Relaxed structures: R32 Ni3S2(01-12) on Cmce P(010)

2 cells of Ni3S2(01-12) on 3 of P(010), with [2-1-10] along [10-1]; the film is strained by +0.3% and −3.1% in the plane and +1.6% along its normal. The learned potential PET-MAD placed the film on the substrate, for up to three pairs of terminations. DFT then relaxed up to 6 Å on each side of the interface, with the rest of the substrate held and the rest of the film rigid, and the same atoms of each slab alone.

The interface (30 Ni, 60 P and 20 S atoms), relaxed in r2SCAN+rVV10:
110
Lattice="3.2871 4.4837 0 -6.5743 4.4837 0 0 0 51.84" pbc="T T F"
P -0.008 0.436 6.769
P -1.651 1.893 6.776
P -3.295 4.92 6.769
P -0.008 4.92 6.769
P -4.939 6.376 6.776
P -1.651 6.376 6.776
P -1.651 2.674 8.866
P 1.636 2.674 8.866
P -3.296 4.137 8.861
P -0.009 4.137 8.861
P -1.651 7.158 8.866
P -3.296 8.621 8.861
P 0 1.855 12.082
P -4.931 4.871 12.082
P -1.644 4.871 12.082
P 1.644 4.871 12.082
P -3.287 6.339 12.082
P 0 6.339 12.082
P -3.287 2.629 14.193
P 0 2.629 14.193
P -4.931 4.097 14.193
P -1.644 4.097 14.193
P 1.644 4.097 14.193
P -3.287 7.112 14.193
P 0 0.387 17.411
P -1.644 1.855 17.411
P -3.287 4.871 17.411
P 0 4.871 17.411
P -4.931 6.339 17.411
P -1.644 6.339 17.411
P -1.644 2.629 19.522
P 1.644 2.629 19.522
P -3.287 4.097 19.522
P 0 4.097 19.522
P -1.644 7.112 19.522
P -3.287 8.58 19.522
P 0 1.855 22.741
P -4.931 4.871 22.741
P -1.644 4.871 22.741
P 1.644 4.871 22.741
P -3.287 6.339 22.741
P 0 6.339 22.741
P -3.287 2.629 24.852
P 0 2.629 24.852
P -4.931 4.097 24.852
P -1.644 4.097 24.852
P 1.644 4.097 24.852
P -3.287 7.112 24.852
P -3.245 4.816 27.855
P -1.639 1.811 27.985
P -1.698 6.411 27.964
P -0.084 0.265 28.15
P -0.062 4.915 28.132
P -4.954 6.195 28.189
P -1.596 2.596 30.102
P -3.192 4.101 30.054
P -1.802 7.181 30.104
P -0.206 4.294 30.302
P -4.416 6.202 30.368
P -3.29 8.844 30.364
Ni 1.55 3.503 31.432
Ni -1.709 5.456 31.435
Ni -5.59 5.49 32.027
Ni -2.242 3.253 32.236
S -0.123 2.758 32.963
S -3.473 4.958 32.972
S -0.171 6.097 33.06
S -3.476 8.309 33.118
Ni 1.071 4.425 33.749
Ni -2.242 6.603 33.703
Ni -0.124 1.101 34.431
Ni -3.481 3.323 34.472
Ni -0.589 5.492 35.198
Ni -3.863 7.746 35.222
S -1.859 3.841 35.93
S 1.47 4.978 35.892
S -5.136 6.085 35.94
S -1.821 7.205 35.887
Ni -0.612 2.17 36.63
Ni -3.903 4.405 36.645
Ni 1.472 3.327 37.361
Ni -1.815 5.568 37.361
Ni -2.249 3.257 38.103
Ni -5.536 5.499 38.103
S -0.2 2.74 38.779
S -3.487 4.982 38.779
S -0.231 6.101 38.833
S -3.518 8.343 38.833
Ni 1.007 4.422 39.53
Ni -2.28 6.663 39.53
Ni -0.209 1.107 40.271
Ni -3.497 3.349 40.271
Ni -0.632 5.506 40.994
Ni -3.919 7.748 40.994
S -1.921 3.871 41.738
S 1.415 4.986 41.666
S -5.208 6.113 41.738
S -1.872 7.228 41.666
Ni -0.694 2.199 42.465
Ni -3.982 4.441 42.465
Ni 1.43 3.322 43.145
Ni -1.857 5.564 43.145
Ni -2.382 3.282 43.988
Ni -5.669 5.524 43.988
S -0.264 2.826 44.538
S -3.551 5.068 44.538
S 2.815 4.03 44.787
S -0.472 6.272 44.787
Ni 0.764 4.616 45.069
Ni -2.523 6.858 45.069

The strained slab of R32 Ni3S2(01-12) alone (30 Ni and 20 S atoms), relaxed in r2SCAN+rVV10:
50
Lattice="3.2871 4.4837 0 -6.5743 4.4837 0 0 0 26.88" pbc="T T F"
Ni 1.762 3.086 6.795
Ni -1.525 5.327 6.795
Ni -2.062 3.136 7.519
Ni -5.348 5.378 7.519
S -0.054 2.604 7.743
S -3.341 4.846 7.743
S -0.065 6.046 8.055
S -3.352 8.288 8.055
Ni 1.061 4.329 8.763
Ni -2.226 6.57 8.763
Ni -0.19 1.072 9.488
Ni -3.478 3.314 9.488
Ni -0.581 5.469 10.209
Ni -3.869 7.711 10.208
S -1.868 3.834 10.917
S 1.457 4.964 10.888
S -5.155 6.076 10.917
S -1.83 7.205 10.888
Ni -0.625 2.168 11.638
Ni -3.912 4.41 11.638
Ni 1.465 3.325 12.357
Ni -1.822 5.567 12.357
Ni -2.256 3.255 13.099
Ni -5.543 5.497 13.099
S -0.207 2.738 13.775
S -3.494 4.98 13.775
S -0.238 6.1 13.829
S -3.525 8.341 13.829
Ni 1 4.42 14.526
Ni -2.287 6.662 14.526
Ni -0.216 1.106 15.267
Ni -3.503 3.348 15.267
Ni -0.639 5.505 15.99
Ni -3.926 7.746 15.99
S -1.928 3.869 16.734
S 1.408 4.984 16.662
S -5.215 6.111 16.734
S -1.879 7.226 16.662
Ni -0.701 2.197 17.461
Ni -3.988 4.439 17.461
Ni 1.423 3.32 18.14
Ni -1.864 5.562 18.14
Ni -2.389 3.28 18.984
Ni -5.676 5.522 18.984
S -0.271 2.824 19.534
S -3.558 5.066 19.534
S 2.808 4.029 19.783
S -0.479 6.271 19.783
Ni 0.757 4.614 20.065
Ni -2.53 6.856 20.065

The interface (30 Ni, 60 P and 20 S atoms), relaxed in r2SCAN+rVV10:
110
Lattice="3.2871 4.4837 0 -6.5743 4.4837 0 0 0 53.76" pbc="T T F"
P -0.008 0.436 7.298
P -1.651 1.893 7.305
P -3.295 4.92 7.298
P -0.008 4.92 7.298
P -4.939 6.376 7.305
P -1.651 6.376 7.305
P -1.651 2.674 9.395
P 1.636 2.674 9.395
P -3.296 4.137 9.39
P -0.009 4.137 9.39
P -1.651 7.158 9.395
P -3.296 8.621 9.39
P 0 1.855 12.61
P -4.931 4.871 12.61
P -1.644 4.871 12.61
P 1.644 4.871 12.61
P -3.287 6.339 12.61
P 0 6.339 12.61
P -3.287 2.629 14.721
P 0 2.629 14.721
P -4.931 4.097 14.721
P -1.644 4.097 14.721
P 1.644 4.097 14.721
P -3.287 7.112 14.721
P 0 0.387 17.94
P -1.644 1.855 17.94
P -3.287 4.871 17.94
P 0 4.871 17.94
P -4.931 6.339 17.94
P -1.644 6.339 17.94
P -1.644 2.629 20.051
P 1.644 2.629 20.051
P -3.287 4.097 20.051
P 0 4.097 20.051
P -1.644 7.112 20.051
P -3.287 8.58 20.051
P 0 1.855 23.27
P -4.931 4.871 23.27
P -1.644 4.871 23.27
P 1.644 4.871 23.27
P -3.287 6.339 23.27
P 0 6.339 23.27
P -3.287 2.629 25.381
P 0 2.629 25.381
P -4.931 4.097 25.381
P -1.644 4.097 25.381
P 1.644 4.097 25.381
P -3.287 7.112 25.381
P 0.029 4.884 28.508
P -4.904 6.323 28.505
P -1.662 6.316 28.493
P -0.005 0.401 28.555
P -1.633 1.884 28.693
P -3.289 4.837 28.703
P 1.637 2.662 30.587
P 0.045 4.171 30.629
P -1.678 7.012 30.613
P -3.259 8.546 30.643
P -1.548 2.662 30.866
P -3.367 4.039 30.891
Ni -0.922 2.122 32.899
Ni -3.961 4.451 32.99
S -5.409 6.032 33.537
S -2.045 3.783 33.749
S 1.215 4.922 33.728
S -2.029 7.218 33.719
Ni -4.123 7.654 34.299
Ni -0.818 5.445 34.362
Ni -2.038 2.126 35.147
Ni -5.332 4.431 35.075
Ni 0.833 4.303 35.835
Ni -2.456 6.572 35.824
S -0.422 6.034 36.545
S -3.697 8.274 36.503
S -0.427 2.66 36.596
S -3.731 4.915 36.583
Ni -2.488 3.231 37.282
Ni -5.772 5.465 37.28
Ni -0.4 4.388 38.003
Ni -3.687 6.634 37.998
Ni -0.834 2.073 38.744
Ni -4.121 4.315 38.744
S -2.073 3.798 39.42
S -5.36 6.04 39.42
S 1.184 4.918 39.474
S -2.104 7.16 39.474
Ni -0.865 5.48 40.171
Ni -4.152 7.722 40.171
Ni -2.076 2.165 40.905
Ni -5.363 4.407 40.905
Ni 0.788 4.331 41.635
Ni -2.499 6.572 41.635
S -0.456 6.048 42.32
S -3.743 8.29 42.32
S -0.502 2.697 42.372
S -3.789 4.939 42.372
Ni 0.73 1.023 43.077
Ni -2.558 3.265 43.077
Ni -0.432 4.401 43.789
Ni -3.72 6.643 43.789
Ni -0.939 2.107 44.544
Ni -4.226 4.349 44.544
S 1.122 1.67 45.17
S -2.165 3.912 45.17
S 1.031 4.99 45.484
S -2.256 7.232 45.484
Ni 2.249 3.311 45.83
Ni -1.038 5.552 45.83
Ni -2.441 2.345 46.469
Ni -5.728 4.586 46.469

The strained slab of R32 Ni3S2(01-12) alone (30 Ni and 20 S atoms), relaxed in r2SCAN+rVV10:
50
Lattice="3.2871 4.4837 0 -6.5743 4.4837 0 0 0 26.88" pbc="T T F"
S -1.429 3.559 6.941
S -4.716 5.803 6.941
Ni -0.171 1.778 7.302
Ni -3.456 4.023 7.304
S 1.41 4.954 7.269
S -1.875 7.197 7.269
Ni -0.732 5.416 7.843
Ni -4.018 7.659 7.843
Ni -2.064 2.234 8.681
Ni -5.351 4.477 8.681
Ni 0.857 4.319 9.356
Ni -2.43 6.561 9.356
S -0.407 6.037 10.083
S -3.694 8.279 10.083
S -0.451 2.685 10.159
S -3.738 4.927 10.159
Ni -2.507 3.25 10.857
Ni -5.794 5.492 10.857
Ni -0.389 4.402 11.559
Ni -3.676 6.644 11.559
Ni -0.834 2.097 12.314
Ni -4.122 4.339 12.314
S -2.073 3.822 12.99
S 1.183 4.941 13.044
S -5.36 6.064 12.99
S -2.104 7.183 13.044
Ni -0.865 5.503 13.741
Ni -4.153 7.745 13.741
Ni -2.076 2.188 14.475
Ni -5.363 4.43 14.475
Ni 0.788 4.354 15.205
Ni -2.499 6.596 15.205
S -0.502 2.721 15.942
S -3.789 4.963 15.942
S -0.456 6.072 15.891
S -3.743 8.314 15.891
Ni 0.729 1.047 16.647
Ni -2.558 3.288 16.647
Ni -0.433 4.425 17.36
Ni -3.72 6.667 17.36
Ni -0.939 2.131 18.114
Ni -4.226 4.372 18.114
S 1.122 1.693 18.74
S -2.165 3.935 18.74
S 1.031 5.014 19.054
S -2.257 7.255 19.054
Ni 2.249 3.334 19.4
Ni -1.038 5.576 19.4
Ni -2.441 2.368 20.039
Ni -5.728 4.61 20.039
